Relaxed structures from a DFT study of the reaction O-H* + SiMe3(OMe) → O-SiMe3* + MeOH (first ligand exchange) on α-cristobalite SiO2(101) with 4.9 single silanols per nm²

They can include metastable forms and reference structures, such as a clean host or a free molecule. Learned potentials proposed many of the starting structures, and made any amorphous part.

A slab (C4H28O65Si33), relaxed in r2SCAN+rVV10 with the first 40 atoms held:
130
Lattice="12.8567 0 0 -2.0524 12.6918 0 0 0 25" pbc="T T F"
H 7.08 2.814 6
H 3.353 5.987 6
H -0.375 9.16 6
H 8.755 12.333 6
H 1.73 0.184 6.474
H 10.859 3.357 6.474
H 7.132 6.53 6.474
H 3.405 9.703 6.474
O 5.86 1.102 7.332
O 2.133 4.275 7.332
O 11.262 7.448 7.332
O 7.535 10.621 7.332
Si 6.589 2.542 7.355
Si 2.862 5.715 7.355
Si -0.866 8.888 7.355
Si 8.264 12.061 7.355
Si 2.254 0.295 7.843
O 9.267 0.518 7.774
Si 11.383 3.467 7.843
O 5.539 3.691 7.774
Si 7.656 6.64 7.843
O 1.812 6.864 7.774
Si 3.929 9.813 7.843
O 10.941 10.037 7.774
O 0 2.816 7.898
O 9.129 5.989 7.898
O 5.402 9.162 7.898
O 1.675 12.335 7.898
Si 5.232 0.017 8.345
O 2.383 1.84 8.29
Si 1.505 3.19 8.345
O 11.512 5.013 8.29
Si 10.634 6.363 8.345
O 7.785 8.186 8.29
Si 6.907 9.536 8.345
O 4.058 11.358 8.29
O 7.806 2.577 8.414
O 4.078 5.75 8.414
O 0.351 8.923 8.414
O 9.481 12.096 8.414
Si 10.775 11.238 8.85
Si 9.106 1.72 8.852
O 10.408 2.677 8.862
Si 5.377 4.892 8.856
O 6.68 5.847 8.864
Si 1.65 8.067 8.857
O 2.955 9.018 8.864
O -0.774 12.188 8.866
O 5.273 0.638 9.831
O 1.535 3.821 9.828
O 10.666 7.003 9.824
O 6.919 10.173 9.825
O 10.53 10.668 10.341
O 8.928 1.154 10.353
O 5.181 4.33 10.36
O 1.452 7.524 10.368
O 0.093 2.133 11.236
O 9.181 5.335 11.21
O 1.737 11.676 11.23
Si 4.605 0.385 11.276
Si 0.871 3.555 11.269
Si 9.98 6.742 11.254
O 5.468 8.509 11.251
Si 6.251 9.93 11.268
O 3.592 1.605 11.584
O -0.153 4.76 11.6
O 8.966 7.95 11.59
O 5.237 11.135 11.612
Si 9.391 1.373 11.89
Si 5.641 4.528 11.901
Si 1.902 7.723 11.913
Si 11.034 10.844 11.867
O -0.353 10.207 12.028
O 10.862 0.762 12.149
O 7.121 3.934 12.143
O 3.377 7.12 12.159
O 9.508 2.94 12.269
O 5.74 6.093 12.296
O -1.692 12.4 12.282
O 5.748 0.388 12.417
Si 12.415 1.107 12.38
O 2.024 3.569 12.403
Si 8.668 4.312 12.366
O 11.132 6.732 12.391
Si 4.927 7.483 12.391
O 1.997 9.275 12.352
O 7.422 9.943 12.383
Si 1.165 10.666 12.364
Si -0.396 5.879 12.745
Si 8.727 9.064 12.742
O 8.329 0.605 12.825
Si 3.349 2.702 12.75
O 4.601 3.724 12.844
O 0.856 6.9 12.842
O 10.006 10.052 12.841
Si 5.043 12.252 12.78
O -0.198 1.803 13.837
O 8.895 5.031 13.816
O 1.316 11.463 13.762
O 5.133 8.185 13.852
O 3.019 1.937 14.149
O 8.366 8.32 14.148
H 3.335 1.025 14.223
H 0.708 1.747 14.173
H 9.794 4.977 14.167
O -0.715 5.14 14.163
H 8.674 7.41 14.247
H 6.044 8.211 14.177
H 4.802 10.588 14.238
O 4.922 11.543 14.228
H -0.413 4.228 14.255
H -1.318 8.448 14.506
H 1.252 10.915 14.588
H -1.34 11.503 15.015
H 2.887 9.083 15.206
H 1.603 7.875 15.369
C -1.33 8.293 15.588
H -0.878 7.321 15.8
C 2.03 8.781 15.807
O 1.083 9.849 15.808
H 10.48 8.252 15.901
C -1.253 11.331 16.09
Si -0.459 9.691 16.45
H 10.598 11.381 16.512
H -0.67 12.152 16.517
H 2.37 8.57 16.824
C -0.321 9.361 18.277
H 0.201 8.423 18.478
H -1.312 9.283 18.73
H 0.218 10.163 18.787

A slab (C4H28O65Si33), relaxed in r2SCAN+rVV10 with the first 40 atoms held:
130
Lattice="12.8567 0 0 -2.0524 12.6918 0 0 0 25" pbc="T T F"
H 7.08 2.814 6
H 3.353 5.987 6
H -0.375 9.16 6
H 8.755 12.333 6
H 1.73 0.184 6.474
H 10.859 3.357 6.474
H 7.132 6.53 6.474
H 3.405 9.703 6.474
O 5.86 1.102 7.332
O 2.133 4.275 7.332
O 11.262 7.448 7.332
O 7.535 10.621 7.332
Si 6.589 2.542 7.355
Si 2.862 5.715 7.355
Si -0.866 8.888 7.355
Si 8.264 12.061 7.355
Si 2.254 0.295 7.843
O 9.267 0.518 7.774
Si 11.383 3.467 7.843
O 5.539 3.691 7.774
Si 7.656 6.64 7.843
O 1.812 6.864 7.774
Si 3.929 9.813 7.843
O 10.941 10.037 7.774
O 0 2.816 7.898
O 9.129 5.989 7.898
O 5.402 9.162 7.898
O 1.675 12.335 7.898
Si 5.232 0.017 8.345
O 2.383 1.84 8.29
Si 1.505 3.19 8.345
O 11.512 5.013 8.29
Si 10.634 6.363 8.345
O 7.785 8.186 8.29
Si 6.907 9.536 8.345
O 4.058 11.358 8.29
O 7.806 2.577 8.414
O 4.078 5.75 8.414
O 0.351 8.923 8.414
O 9.481 12.096 8.414
Si 1.648 8.065 8.848
Si 9.104 1.718 8.853
O 10.406 2.674 8.863
Si 5.376 4.891 8.852
O 6.679 5.847 8.865
O 2.954 9.016 8.865
Si 10.783 11.24 8.85
O -0.773 12.197 8.862
O 5.267 0.665 9.821
O 1.546 3.837 9.819
O 10.629 6.99 9.836
O 6.932 10.147 9.837
O 8.915 1.132 10.347
O 5.173 4.311 10.347
O 1.416 7.493 10.338
O 10.615 10.678 10.354
O 0.061 2.174 11.196
Si 0.859 3.581 11.249
O 1.815 11.65 11.226
Si 4.612 0.396 11.263
O 9.173 5.37 11.302
Si 9.984 6.774 11.3
O 5.483 8.52 11.321
Si 6.289 9.923 11.297
O 3.562 1.576 11.606
O -0.153 4.788 11.584
O 5.279 11.146 11.607
O 9.002 8.002 11.663
Si 9.399 1.354 11.878
Si 5.648 4.505 11.883
Si 1.934 7.671 11.859
Si -1.747 10.908 11.88
O 3.397 7.013 12.019
O 10.873 0.743 12.118
O 7.114 3.874 12.113
O -0.277 10.29 12.124
O 9.514 2.924 12.23
O -1.628 12.478 12.248
Si 12.415 1.142 12.347
O 5.767 6.063 12.282
O 2.08 9.228 12.266
O 5.769 0.438 12.393
O 2.01 3.57 12.389
Si 8.651 4.281 12.387
O 11.166 6.755 12.405
Si 4.918 7.437 12.384
O 7.448 9.952 12.422
Si 1.277 10.625 12.369
Si 3.332 2.708 12.741
O 8.357 0.578 12.844
O 4.595 3.713 12.827
Si -0.371 5.893 12.751
O 0.898 6.896 12.833
Si 8.804 9.144 12.807
O 10.06 10.156 12.838
Si 5.039 12.267 12.751
O -0.231 1.862 13.8
O 1.515 11.319 13.826
O 8.779 4.876 13.891
O 5.064 8.098 13.859
H 0.665 1.806 14.16
O 3 1.991 14.169
H -0.476 4.193 14.197
O -0.633 5.145 14.171
H 9.657 5.122 14.207
H 2.425 11.284 14.154
O 4.682 11.541 14.167
H 3.328 1.092 14.289
H 2.671 5.778 14.324
O 8.702 8.529 14.295
H 5.093 10.686 14.339
H 7.913 8.035 14.536
H 4.803 7.461 14.566
H 6.272 3.547 15.099
C 3.034 5.55 15.325
H 7.39 6.249 15.344
H 3.01 4.465 15.465
O 4.365 6.056 15.455
H 4.891 3.006 16.057
C 5.799 3.613 16.08
H 2.374 6.021 16.058
C 6.961 6.441 16.331
H 6.725 7.503 16.437
Si 5.451 5.382 16.537
H 6.478 3.164 16.809
H 7.731 6.197 17.065
H 3.805 4.908 18.334
C 4.727 5.489 18.251
H 4.497 6.522 18.522
H 5.425 5.097 18.993

A slab (C4H28O65Si33), relaxed in r2SCAN+rVV10 with the first 40 atoms held:
130
Lattice="12.8567 0 0 -2.0524 12.6918 0 0 0 25" pbc="T T F"
H 7.08 2.814 6
H 3.353 5.987 6
H -0.375 9.16 6
H 8.755 12.333 6
H 1.73 0.184 6.474
H 10.859 3.357 6.474
H 7.132 6.53 6.474
H 3.405 9.703 6.474
O 5.86 1.102 7.332
O 2.133 4.275 7.332
O 11.262 7.448 7.332
O 7.535 10.621 7.332
Si 6.589 2.542 7.355
Si 2.862 5.715 7.355
Si -0.866 8.888 7.355
Si 8.264 12.061 7.355
Si 2.254 0.295 7.843
O 9.267 0.518 7.774
Si 11.383 3.467 7.843
O 5.539 3.691 7.774
Si 7.656 6.64 7.843
O 1.812 6.864 7.774
Si 3.929 9.813 7.843
O 10.941 10.037 7.774
O 0 2.816 7.898
O 9.129 5.989 7.898
O 5.402 9.162 7.898
O 1.675 12.335 7.898
Si 5.232 0.017 8.345
O 2.383 1.84 8.29
Si 1.505 3.19 8.345
O 11.512 5.013 8.29
Si 10.634 6.363 8.345
O 7.785 8.186 8.29
Si 6.907 9.536 8.345
O 4.058 11.358 8.29
O 7.806 2.577 8.414
O 4.078 5.75 8.414
O 0.351 8.923 8.414
O 9.481 12.096 8.414
Si 10.775 11.238 8.848
Si 9.106 1.72 8.853
O 10.408 2.676 8.862
Si 5.377 4.892 8.856
O 6.681 5.846 8.864
Si 1.649 8.067 8.857
O 2.955 9.017 8.864
O -0.774 12.188 8.866
O 5.278 0.636 9.831
O 1.534 3.822 9.828
O 10.669 7.003 9.822
O 6.922 10.167 9.829
O 10.526 10.666 10.337
O 8.928 1.157 10.356
O 5.182 4.329 10.36
O 1.443 7.527 10.368
O 0.1 2.121 11.226
O 9.197 5.321 11.203
O 1.761 11.65 11.224
Si 4.613 0.368 11.273
Si 0.872 3.546 11.268
Si 9.988 6.734 11.253
O 5.484 8.49 11.25
Si 6.263 9.913 11.277
O 3.59 1.581 11.584
O -0.158 4.741 11.614
O 8.966 7.934 11.591
O 5.248 11.115 11.63
Si 9.394 1.367 11.893
Si 5.645 4.519 11.902
Si 1.904 7.708 11.912
Si 11.037 10.838 11.859
O -0.349 10.2 12.008
O 10.866 0.757 12.145
O 7.127 3.928 12.137
O 3.382 7.104 12.128
O 9.51 2.932 12.282
O 5.74 6.079 12.311
O -1.687 12.393 12.28
O 5.756 0.375 12.413
Si 12.42 1.101 12.374
O 2.029 3.553 12.399
Si 8.673 4.308 12.363
O 11.141 6.732 12.388
Si 4.926 7.471 12.388
O 1.994 9.257 12.367
O 7.432 9.917 12.396
Si 1.168 10.65 12.357
Si 3.353 2.684 12.745
Si 8.745 9.046 12.749
O 8.338 0.593 12.831
O 4.609 3.701 12.841
Si -0.395 5.871 12.751
O 0.869 6.873 12.838
O 10.016 10.045 12.836
Si 5.051 12.242 12.787
O 1.296 11.473 13.742
O -0.19 1.799 13.83
O 8.897 5.04 13.808
O 5.101 8.177 13.848
H 0.724 1.767 14.148
O 3.027 1.909 14.143
H 3.303 0.981 14.171
H 9.799 4.991 14.155
O -0.739 5.145 14.17
H 8.649 7.357 14.205
H 6.002 8.228 14.191
O 8.44 8.299 14.165
O 4.928 11.551 14.245
H -0.423 4.24 14.282
H -0.731 8.822 14.317
H 4.674 10.623 14.267
H 1.153 11.027 14.618
H -1.648 11.756 14.961
C -0.886 8.572 15.369
H 10.951 8.189 15.458
H -0.193 7.771 15.634
C -1.819 11.437 15.993
H 9.996 11.112 16.061
O 0.914 10.557 16.156
Si -0.663 10.054 16.458
H 2.497 11.818 16.462
H -1.706 12.312 16.638
C 1.557 11.555 16.948
H 0.941 12.456 17.035
H 1.77 11.17 17.948
C -0.816 9.633 18.266
H 11.045 9.238 18.479
H -0.088 8.873 18.56
H -0.671 10.508 18.903

A slab (C4H28O65Si33), relaxed in r2SCAN+rVV10 with the first 40 atoms held:
130
Lattice="12.8567 0 0 -2.0524 12.6918 0 0 0 25" pbc="T T F"
H 7.08 2.814 6
H 3.353 5.987 6
H -0.375 9.16 6
H 8.755 12.333 6
H 1.73 0.184 6.474
H 10.859 3.357 6.474
H 7.132 6.53 6.474
H 3.405 9.703 6.474
O 5.86 1.102 7.332
O 2.133 4.275 7.332
O 11.262 7.448 7.332
O 7.535 10.621 7.332
Si 6.589 2.542 7.355
Si 2.862 5.715 7.355
Si -0.866 8.888 7.355
Si 8.264 12.061 7.355
Si 2.254 0.294 7.843
O 9.266 0.518 7.774
Si 11.383 3.467 7.843
O 5.539 3.691 7.774
Si 7.656 6.64 7.843
O 1.812 6.864 7.774
Si 3.929 9.813 7.843
O 10.942 10.037 7.774
O 0 2.816 7.898
O 9.129 5.989 7.898
O 5.402 9.162 7.898
O 1.675 12.335 7.898
Si 5.232 0.017 8.345
O 2.383 1.84 8.29
Si 1.505 3.19 8.345
O 11.512 5.013 8.29
Si 10.634 6.363 8.345
O 7.785 8.186 8.29
Si 6.907 9.536 8.345
O 4.058 11.358 8.29
O 7.806 2.577 8.414
O 4.078 5.75 8.414
O 0.351 8.923 8.414
O 9.48 12.096 8.414
Si 9.107 1.721 8.852
O 10.409 2.676 8.863
Si 5.377 4.89 8.854
O 6.679 5.847 8.863
Si 1.649 8.065 8.854
O 2.953 9.018 8.865
Si 10.779 11.238 8.852
O -0.774 12.192 8.865
O 5.262 0.658 9.821
O 1.541 3.832 9.823
O 10.665 7.008 9.822
O 6.895 10.166 9.832
O 5.188 4.308 10.35
O 8.93 1.159 10.356
O 1.438 7.498 10.353
O 10.575 10.672 10.353
O 0.107 2.148 11.231
O 9.172 5.358 11.212
O 1.759 11.692 11.248
Si 4.599 0.417 11.265
Si 0.873 3.575 11.262
Si 9.979 6.762 11.254
O 5.456 8.549 11.326
Si 6.25 9.962 11.298
O 3.571 1.625 11.58
O -0.16 4.772 11.588
O 8.977 7.98 11.588
O 5.26 11.187 11.647
Si 9.411 1.389 11.886
Si 5.656 4.527 11.886
Si 1.913 7.691 11.889
Si 11.066 10.863 11.883
O 10.881 0.776 12.138
O 7.131 3.923 12.137
O 3.379 7.064 12.115
O -0.318 10.241 12.098
O 9.532 2.96 12.25
O 5.764 6.096 12.244
O 2.03 9.25 12.296
O -1.668 12.424 12.287
O 5.755 0.459 12.39
Si 12.431 1.125 12.378
O 2.023 3.601 12.4
Si 8.674 4.322 12.361
O 11.132 6.746 12.391
Si 4.915 7.461 12.405
O 7.445 9.976 12.39
Si 1.225 10.651 12.371
Si 3.347 2.732 12.742
Si -0.398 5.887 12.739
Si 8.745 9.09 12.747
O 8.363 0.63 12.846
O 4.611 3.736 12.837
O 0.858 6.902 12.838
O 10.031 10.073 12.846
Si 5.041 12.326 12.789
O -0.19 1.828 13.833
O 8.897 5.029 13.816
O 1.494 11.387 13.792
O 5.035 8.052 13.91
O 3.008 1.978 14.147
H 0.716 1.778 14.171
H -0.418 4.228 14.24
H 9.797 4.983 14.166
O -0.717 5.141 14.155
H 8.671 7.424 14.237
H 5.911 8.305 14.223
O 8.411 8.349 14.156
H 3.374 1.091 14.258
O 4.857 11.686 14.264
H 3.966 11.381 14.46
H -1.337 8.395 14.55
H 1.34 10.817 14.596
H -1.205 11.469 14.983
H 2.903 8.931 15.129
H 1.611 7.757 15.418
C -1.314 8.254 15.634
H -0.871 7.278 15.842
C 2.073 8.676 15.787
O 1.138 9.759 15.782
H 10.506 8.23 15.98
C -1.156 11.299 16.061
H 10.681 11.361 16.446
Si -0.399 9.648 16.45
H -0.581 12.115 16.505
H 2.461 8.514 16.795
C -0.237 9.365 18.283
H 0.24 8.407 18.504
H -1.221 9.354 18.758
H 0.353 10.152 18.756

A slab (C3H24O64Si33), relaxed in r2SCAN+rVV10 with the first 40 atoms held:
124
Lattice="12.8567 0 0 -2.0524 12.6918 0 0 0 25" pbc="T T F"
H 7.08 2.814 6
H 3.353 5.987 6
H -0.375 9.16 6
H 8.755 12.333 6
H 1.73 0.184 6.474
H 10.859 3.357 6.474
H 7.132 6.53 6.474
H 3.405 9.703 6.474
O 5.86 1.102 7.332
O 2.133 4.275 7.332
O 11.262 7.448 7.332
O 7.535 10.621 7.332
Si 6.589 2.542 7.355
Si 2.862 5.715 7.355
Si -0.866 8.888 7.355
Si 8.264 12.061 7.355
Si 2.254 0.295 7.843
O 9.267 0.518 7.774
Si 11.383 3.467 7.843
O 5.539 3.691 7.774
Si 7.656 6.64 7.843
O 1.812 6.864 7.774
Si 3.929 9.813 7.843
O 10.941 10.037 7.774
O 0 2.816 7.898
O 9.129 5.989 7.898
O 5.402 9.162 7.898
O 1.675 12.335 7.898
Si 5.232 0.017 8.345
O 2.383 1.84 8.29
Si 1.505 3.19 8.345
O 11.512 5.013 8.29
Si 10.634 6.363 8.345
O 7.785 8.186 8.29
Si 6.907 9.536 8.345
O 4.058 11.358 8.29
O 7.806 2.577 8.414
O 4.078 5.75 8.414
O 0.351 8.923 8.414
O 9.481 12.096 8.414
Si 10.774 11.238 8.847
Si 9.108 1.721 8.852
O 10.409 2.678 8.863
Si 5.378 4.893 8.855
O 6.681 5.847 8.864
Si 1.649 8.066 8.855
O 2.953 9.019 8.864
O -0.773 12.186 8.867
O 5.255 0.614 9.845
O 1.532 3.829 9.824
O 10.671 7.009 9.82
O 6.927 10.175 9.825
O 10.516 10.668 10.335
O 8.94 1.157 10.356
O 5.191 4.332 10.36
O 1.449 7.506 10.359
O 0.136 2.114 11.236
O 9.211 5.329 11.206
O 5.47 8.514 11.239
Si 4.619 0.381 11.308
Si 0.877 3.554 11.266
Si 9.995 6.745 11.253
Si 6.263 9.928 11.27
O 1.757 11.671 11.328
O 3.613 1.608 11.624
O -0.172 4.732 11.612
O 8.969 7.942 11.592
O 5.257 11.14 11.617
Si 9.419 1.371 11.889
Si 5.671 4.541 11.895
Si 1.918 7.684 11.899
Si 11.04 10.828 11.854
O -0.351 10.174 11.977
O 10.892 0.762 12.14
O 7.145 3.934 12.131
O 3.399 7.088 12.119
O 9.532 2.938 12.271
O 5.778 6.105 12.285
O 2.007 9.234 12.347
O -1.666 12.381 12.282
O 5.777 0.397 12.434
Si 12.448 1.092 12.38
O 2.042 3.597 12.387
Si 8.692 4.311 12.363
O 11.153 6.748 12.384
Si 4.938 7.481 12.375
O 7.428 9.925 12.391
Si 1.151 10.608 12.39
Si -0.396 5.869 12.745
Si 8.739 9.053 12.749
O 8.363 0.602 12.831
Si 3.367 2.742 12.752
O 4.628 3.748 12.846
O 0.885 6.853 12.831
O 10.015 10.047 12.835
Si 5.074 12.255 12.786
O -0.164 1.782 13.839
O 8.915 5.031 13.811
O 5.112 8.184 13.837
O 1.207 11.273 13.858
H 0.753 1.778 14.15
O 3.01 2.028 14.175
H 9.813 4.977 14.166
O -0.75 5.161 14.17
H 6.01 8.202 14.195
O 8.414 8.315 14.162
O 4.952 11.552 14.236
H 3.406 1.165 14.335
H -0.399 4.277 14.322
H 8.695 7.397 14.252
H 4.78 10.605 14.26
H 0.151 8.454 14.743
H -1.237 9.543 14.847
C -0.285 9.279 15.312
Si 0.88 10.726 15.407
H 2.938 9.387 15.653
H -0.821 12.476 15.787
C 2.491 10.231 16.186
H 3.207 11.055 16.176
H -0.499 8.904 16.317
C 0.086 12.15 16.303
H 2.801 0.32 16.407
H 2.343 9.923 17.224
H -0.205 11.846 17.312

A slab (C3H24O64Si33), relaxed in r2SCAN+rVV10 with the first 40 atoms held:
124
Lattice="12.8567 0 0 -2.0524 12.6918 0 0 0 25" pbc="T T F"
H 7.08 2.814 6
H 3.353 5.987 6
H -0.375 9.16 6
H 8.755 12.333 6
H 1.73 0.184 6.474
H 10.859 3.357 6.474
H 7.132 6.53 6.474
H 3.405 9.703 6.474
O 5.86 1.102 7.332
O 2.133 4.275 7.332
O 11.262 7.448 7.332
O 7.535 10.621 7.332
Si 6.589 2.542 7.355
Si 2.862 5.715 7.355
Si -0.866 8.888 7.355
Si 8.264 12.061 7.355
Si 2.254 0.295 7.843
O 9.267 0.518 7.774
Si 11.383 3.467 7.843
O 5.539 3.691 7.774
Si 7.656 6.64 7.843
O 1.812 6.864 7.774
Si 3.929 9.813 7.843
O 10.941 10.037 7.774
O 0 2.816 7.898
O 9.129 5.989 7.898
O 5.402 9.162 7.898
O 1.675 12.335 7.898
Si 5.232 0.017 8.345
O 2.383 1.84 8.29
Si 1.505 3.19 8.345
O 11.512 5.013 8.29
Si 10.634 6.363 8.345
O 7.785 8.186 8.29
Si 6.907 9.536 8.345
O 4.058 11.358 8.29
O 7.806 2.577 8.414
O 4.078 5.75 8.414
O 0.351 8.923 8.414
O 9.481 12.096 8.414
Si 9.107 1.722 8.849
O 10.408 2.677 8.863
Si 5.377 4.89 8.852
O 6.679 5.848 8.863
Si 1.65 8.064 8.854
O 2.952 9.02 8.864
Si 10.78 11.238 8.854
O -0.774 12.194 8.864
O 5.253 0.659 9.821
O 1.526 3.832 9.823
O 10.662 7.012 9.819
O 6.894 10.166 9.833
O 5.189 4.296 10.342
O 8.929 1.157 10.351
O 1.456 7.493 10.354
O 10.588 10.677 10.359
O 0.053 2.184 11.24
O 9.149 5.388 11.219
O 1.727 11.694 11.232
Si 4.567 0.419 11.255
Si 0.846 3.597 11.261
Si 9.966 6.787 11.25
O 5.431 8.559 11.315
Si 6.234 9.965 11.292
O 3.545 1.63 11.572
O -0.169 4.81 11.584
O 8.969 8.014 11.566
O 5.248 11.2 11.626
Si 9.389 1.408 11.883
Si 5.647 4.527 11.879
Si 1.915 7.702 11.895
Si 11.05 10.892 11.897
O 10.847 0.783 12.173
O 9.522 2.98 12.23
O 7.122 3.928 12.15
O 5.759 6.099 12.214
O 3.378 7.083 12.156
O -0.335 10.287 12.152
O 2.033 9.27 12.265
O -1.693 12.459 12.274
O 5.713 0.446 12.393
Si 12.399 1.152 12.388
O 2 3.61 12.395
Si 8.663 4.34 12.362
O 11.115 6.781 12.389
Si 4.923 7.468 12.409
O 7.416 9.982 12.398
Si 1.216 10.655 12.373
Si 3.325 2.742 12.732
Si -0.415 5.922 12.738
Si 8.731 9.108 12.739
O 8.312 0.67 12.834
O 4.593 3.741 12.825
O 0.847 6.928 12.835
O 9.999 10.109 12.846
Si 5.014 12.328 12.768
O -0.217 1.846 13.846
O 8.9 5.029 13.823
O 1.458 11.348 13.834
O 5.122 8.046 13.91
O 2.992 1.992 14.141
O -0.765 5.181 14.146
O 8.399 8.345 14.139
H 3.318 1.09 14.243
H 0.691 1.808 14.176
H 9.81 4.995 14.152
H 8.702 7.434 14.233
H 6.033 8.186 14.199
H 2.35 11.245 14.189
O 4.773 11.647 14.201
H -0.412 4.294 14.281
H 7.723 12.02 14.912
H 7.439 10.353 15.426
H 7.639 1.526 15.724
C 7.236 11.398 15.668
Si 5.412 11.751 15.742
H 4.6 9.49 16.282
C 7.143 0.786 16.357
H 6.074 1.014 16.36
H 7.71 11.613 16.629
C 4.497 10.478 16.737
H 3.43 10.706 16.798
H 7.511 0.922 17.377
H 4.88 10.422 17.759

A slab (C3H24O64Si33), relaxed in r2SCAN+rVV10 with the first 40 atoms held:
124
Lattice="12.8567 0 0 -2.0524 12.6918 0 0 0 25" pbc="T T F"
H 7.08 2.814 6
H 3.353 5.987 6
H -0.375 9.16 6
H 8.755 12.333 6
H 1.73 0.184 6.474
H 10.859 3.357 6.474
H 7.132 6.53 6.474
H 3.405 9.703 6.474
O 5.86 1.102 7.332
O 2.133 4.275 7.332
O 11.262 7.448 7.332
O 7.535 10.621 7.332
Si 6.589 2.542 7.355
Si 2.862 5.715 7.355
Si -0.866 8.888 7.355
Si 8.264 12.061 7.355
Si 2.254 0.295 7.843
O 9.267 0.518 7.774
Si 11.383 3.467 7.843
O 5.539 3.691 7.774
Si 7.656 6.64 7.843
O 1.812 6.864 7.774
Si 3.929 9.813 7.843
O 10.941 10.037 7.774
O 0 2.816 7.898
O 9.129 5.989 7.898
O 5.402 9.162 7.898
O 1.675 12.335 7.898
Si 5.232 0.017 8.345
O 2.383 1.84 8.29
Si 1.505 3.19 8.345
O 11.512 5.013 8.29
Si 10.634 6.363 8.345
O 7.785 8.186 8.29
Si 6.907 9.536 8.345
O 4.058 11.358 8.29
O 7.806 2.577 8.414
O 4.078 5.75 8.414
O 0.351 8.923 8.414
O 9.481 12.096 8.414
Si 9.108 1.721 8.848
O 10.408 2.678 8.862
Si 5.378 4.89 8.853
O 6.679 5.848 8.863
Si 1.649 8.065 8.853
O 2.953 9.018 8.865
Si 10.78 11.238 8.852
O -0.774 12.193 8.864
O 5.261 0.653 9.825
O 1.532 3.833 9.823
O 10.655 7.011 9.821
O 6.898 10.162 9.835
O 8.934 1.145 10.345
O 5.192 4.297 10.345
O 1.438 7.494 10.349
O 10.584 10.671 10.353
O 0.077 2.168 11.234
O 9.165 5.376 11.228
O 1.759 11.669 11.233
Si 4.589 0.399 11.264
Si 0.861 3.585 11.263
Si 9.976 6.777 11.26
O 5.468 8.533 11.323
Si 6.252 9.949 11.299
O 3.558 1.6 11.589
O -0.16 4.79 11.596
O 8.977 7.996 11.599
O 5.252 11.171 11.641
Si 9.409 1.39 11.872
Si 5.662 4.512 11.882
Si 1.924 7.683 11.883
Si 11.068 10.88 11.885
O 10.869 0.764 12.149
O 7.137 3.908 12.137
O 3.388 7.05 12.092
O -0.318 10.262 12.114
O 9.541 2.961 12.219
O 5.772 6.079 12.239
O 2.051 9.247 12.275
O -1.663 12.445 12.264
O 5.734 0.424 12.404
Si 12.419 1.134 12.378
O 2.021 3.596 12.391
Si 8.678 4.318 12.362
O 11.135 6.772 12.389
Si 4.922 7.444 12.4
O 7.437 9.982 12.402
Si 1.228 10.63 12.364
Si 3.34 2.724 12.738
Si -0.4 5.909 12.744
O 8.336 0.649 12.821
O 4.613 3.716 12.827
O 0.868 6.907 12.836
Si 8.75 9.11 12.755
O 10.023 10.106 12.844
Si 5.039 12.308 12.777
O -0.206 1.822 13.839
O 8.907 4.987 13.832
O 1.432 11.327 13.829
O 5.037 8.027 13.906
H 0.701 1.786 14.174
O 3.001 1.987 14.153
H 9.816 4.957 14.161
O -0.754 5.181 14.158
H 5.915 8.243 14.238
O 8.425 8.392 14.178
H 2.312 11.227 14.214
O 4.826 11.633 14.215
H 3.318 1.083 14.26
H -0.386 4.303 14.309
H 8.733 7.489 14.307
H 9.445 0.196 15.521
H 8.16 1.393 15.683
Si 5.201 11.78 15.83
H 6.763 9.866 15.883
C 8.52 0.431 16.053
H 5.107 9.349 16.243
H 5.243 0.46 16.282
C 5.844 10.138 16.409
H 2.85 11.438 16.574
C 3.604 12.223 16.684
H 8.765 0.549 17.112
H 6.073 10.163 17.477
H 3.756 12.373 17.756
